Relaxed structures: Cd3Zn2Se4Te

One point defect at a time was put into Cd3Zn2Se4Te: Se vacancy (next to 3 Cd and 1 Zn); Cd vacancy (next to 2 Se and 2 Te); Te-on-Cd antisite (next to 2 Se and 2 Te). The perfect cell has 30 atoms. Its lattice was held, and the atoms relaxed.

A neutral Se vacancy (next to 3 Cd and 1 Zn) in Cd3Zn2Se4Te (Imm2), 30-atom cell, relaxed in r2SCAN:
29
Lattice="-4.2429 0 -5.9645 -8.4858 0 5.9645 2.1214 10.7822 2.9823" pbc="T T T"
Se -4.096 2.31 -4.659
Cd -6.352 2.355 -3.191
Cd -2.108 10.725 -2.959
Se -2.135 8.35 -1.701
Te -6.533 0.051 -1.59
Se -2.06 4.303 -1.59
Se -6.358 4.489 -1.537
Zn -8.547 4.826 -0.513
Zn -4.19 4.318 -0.15
Cd -4.277 8.415 -0.109
Cd -4.256 0.046 -0.003
Cd -8.487 0.556 0.501
Te 0.009 10.736 1.209
Se -4.383 2.36 1.31
Se -4.22 6.254 1.448
Se -8.515 6.25 1.458
Se 0.004 6.214 1.477
Cd -10.094 2.231 2.541
Cd -6.882 2.195 2.529
Zn -6.338 6.409 2.823
Zn -2.108 6.408 2.816
Zn -10.65 6.295 2.892
Se -2.13 8.437 4.222
Se -6.333 8.504 4.171
Se -6.434 4.4 4.321
Te -6.219 0.087 4.361
Zn -8.491 4.314 5.831
Cd -8.422 8.285 5.775
Cd -4.259 8.462 5.849

A neutral Se vacancy (next to 3 Cd and 1 Zn) in Cd3Zn2Se4Te (Imm2), 30-atom cell, relaxed in PBEsol (doubtful: it relaxed to a cell whose proportions differ from the given one's by over 8%):
29
Lattice="-4.2106 0 -5.9278 -8.4211 0 5.9278 2.1053 10.6761 2.9639" pbc="T T T"
Se -4.06 2.274 -4.625
Cd -6.302 2.316 -3.17
Se -2.12 8.28 -1.682
Te -6.508 0.048 -1.562
Se -2.042 4.25 -1.59
Se -6.303 4.438 -1.537
Zn -8.482 4.764 -0.505
Zn -4.158 4.267 -0.16
Cd -4.248 8.339 -0.107
Cd -4.231 0.05 -0.014
Cd -8.426 0.567 0.529
Te 0.007 10.632 1.203
Se -4.352 2.33 1.312
Se -4.188 6.192 1.433
Se -8.451 6.199 1.451
Se 0.005 6.154 1.463
Cd -10.012 2.205 2.525
Cd -6.827 2.167 2.53
Zn -2.093 6.347 2.794
Zn -6.289 6.353 2.799
Zn -10.568 6.24 2.872
Cd -10.506 10.618 2.971
Se -6.286 8.442 4.144
Se -2.113 8.364 4.196
Te -6.149 0.084 4.341
Se -6.394 4.351 4.284
Cd -8.357 8.209 5.74
Zn -8.427 4.263 5.791
Cd -4.225 8.378 5.807

A neutral Cd vacancy (next to 2 Se and 2 Te) in Cd3Zn2Se4Te (Imm2), 30-atom cell, relaxed in r2SCAN:
29
Lattice="-4.2429 0 -5.9645 -8.4858 0 5.9645 2.1214 10.7822 2.9823" pbc="T T T"
Se -4.265 2.278 -4.853
Cd -6.234 2.522 -3.181
Zn -2.155 6.39 -3.02
Se -2.144 8.504 -1.871
Te -6.063 0 -1.784
Te -1.605 0 -1.819
Se -2.132 4.429 -1.492
Se -6.329 4.542 -1.471
Zn -8.523 4.472 -0.274
Cd -4.113 8.261 -0.199
Zn -4.21 4.347 -0.098
Zn -0.034 4.392 -0.038
Cd -3.921 0 0.127
Cd -8.062 0 0.15
Se -8.552 2.39 1.069
Se -4.266 2.316 1.369
Se -8.556 6.279 1.422
Se -4.208 6.24 1.511
Se -0.011 6.354 1.49
Cd -10.699 2.449 2.682
Zn -6.402 6.31 2.708
Cd -6.541 2.339 2.835
Zn -2.088 6.435 2.885
Se -6.43 8.393 4.051
Te -7.261 0 4.381
Se -6.434 4.503 4.405
Se -2.144 8.466 4.351
Cd -8.578 8.333 5.664
Cd -4.419 8.443 5.817

A neutral Cd vacancy (next to 2 Se and 2 Te) in Cd3Zn2Se4Te (Imm2), 30-atom cell, relaxed in PBEsol (doubtful: it relaxed to a cell whose proportions differ from the given one's by over 8%):
29
Lattice="-4.2106 0 -5.9278 -8.4211 0 5.9278 2.1053 10.6761 2.9639" pbc="T T T"
Se -4.234 2.22 -4.849
Cd -6.181 2.491 -3.172
Se -2.129 8.457 -1.885
Te -5.993 0 -1.78
Te -1.619 0 -1.792
Se -2.116 4.381 -1.494
Se -6.278 4.49 -1.469
Zn -8.457 4.424 -0.276
Cd -4.076 8.185 -0.208
Zn -4.178 4.298 -0.101
Cd -7.975 0 0.144
Cd -3.884 0 0.129
Se -8.488 2.36 1.078
Se -4.237 2.29 1.373
Se -8.491 6.226 1.409
Se -4.173 6.186 1.495
Se -0.011 6.295 1.47
Cd -10.63 2.408 2.665
Zn -6.351 6.252 2.688
Cd -6.494 2.28 2.836
Zn -10.557 6.334 2.915
Zn -2.073 6.378 2.863
Se -6.382 8.316 4.042
Se -2.132 8.386 4.337
Te -7.214 0 4.413
Se -6.385 4.45 4.373
Cd -8.525 8.268 5.629
Cd -4.389 8.396 5.8
Zn -8.452 4.342 5.879

A neutral Te-on-Cd antisite (next to 2 Se and 2 Te) in Cd3Zn2Se4Te (Imm2), 30-atom cell, spin-polarized, relaxed in r2SCAN:
30
Lattice="-4.2429 0 -5.9645 -8.4858 0 5.9645 2.1214 10.7822 2.9823" pbc="T T T"
Te -4.079 0 -5.019
Se -4.221 2.726 -4.686
Cd -6.408 2.508 -3.216
Te -6.319 0 -1.912
Te -1.895 0 -1.704
Se -2.1 8.056 -1.704
Se -2.154 4.432 -1.536
Se -6.378 4.538 -1.521
Zn -8.489 4.41 -0.194
Zn -4.267 4.368 -0.161
Cd -4.287 8.275 -0.234
Cd -8.453 0 -0.112
Cd -4.164 0 -0.12
Se -8.471 2.351 1.147
Se -4.3 2.323 1.206
Se -8.494 6.259 1.433
Se -0.033 6.35 1.446
Se -4.256 6.244 1.462
Zn -10.64 6.187 2.701
Cd -10.555 2.351 2.779
Cd -6.42 2.395 2.817
Zn -6.367 6.373 2.788
Zn -2.146 6.414 2.821
Se -6.35 8.431 4.129
Se -2.179 8.459 4.188
Te -6.545 0 4.344
Se -6.373 4.523 4.415
Zn -8.519 4.595 5.683
Cd -8.433 8.431 5.761
Cd -4.299 8.387 5.799

A neutral Te-on-Cd antisite (next to 2 Se and 2 Te) in Cd3Zn2Se4Te (Imm2), 30-atom cell, spin-polarized, relaxed in PBEsol (doubtful: it relaxed to a cell whose proportions differ from the given one's by over 8%):
30
Lattice="-4.2106 0 -5.9278 -8.4211 0 5.9278 2.1053 10.6761 2.9639" pbc="T T T"
Te -4.055 0 -4.932
Se -4.185 2.722 -4.656
Cd -6.367 2.505 -3.218
Te -6.23 0 -1.957
Se -2.08 7.954 -1.692
Te -1.823 0 -1.644
Se -2.15 4.371 -1.541
Se -6.334 4.497 -1.516
Cd -4.261 8.171 -0.254
Cd -8.342 0 -0.15
Zn -4.244 4.312 -0.165
Zn -8.424 4.36 -0.192
Cd -4.125 0 -0.135
Se -8.397 2.309 1.142
Se -4.287 2.283 1.207
Se -8.428 6.198 1.425
Se -4.229 6.179 1.448
Se -0.045 6.305 1.423
Zn -10.569 6.107 2.659
Cd -10.474 2.294 2.753
Cd -6.383 2.351 2.826
Zn -6.319 6.316 2.772
Zn -2.138 6.364 2.799
Se -6.291 8.367 4.106
Se -2.182 8.393 4.171
Te -6.522 0 4.397
Se -6.323 4.478 4.389
Zn -8.464 4.569 5.623
Cd -8.369 8.382 5.717
Cd -4.278 8.325 5.79
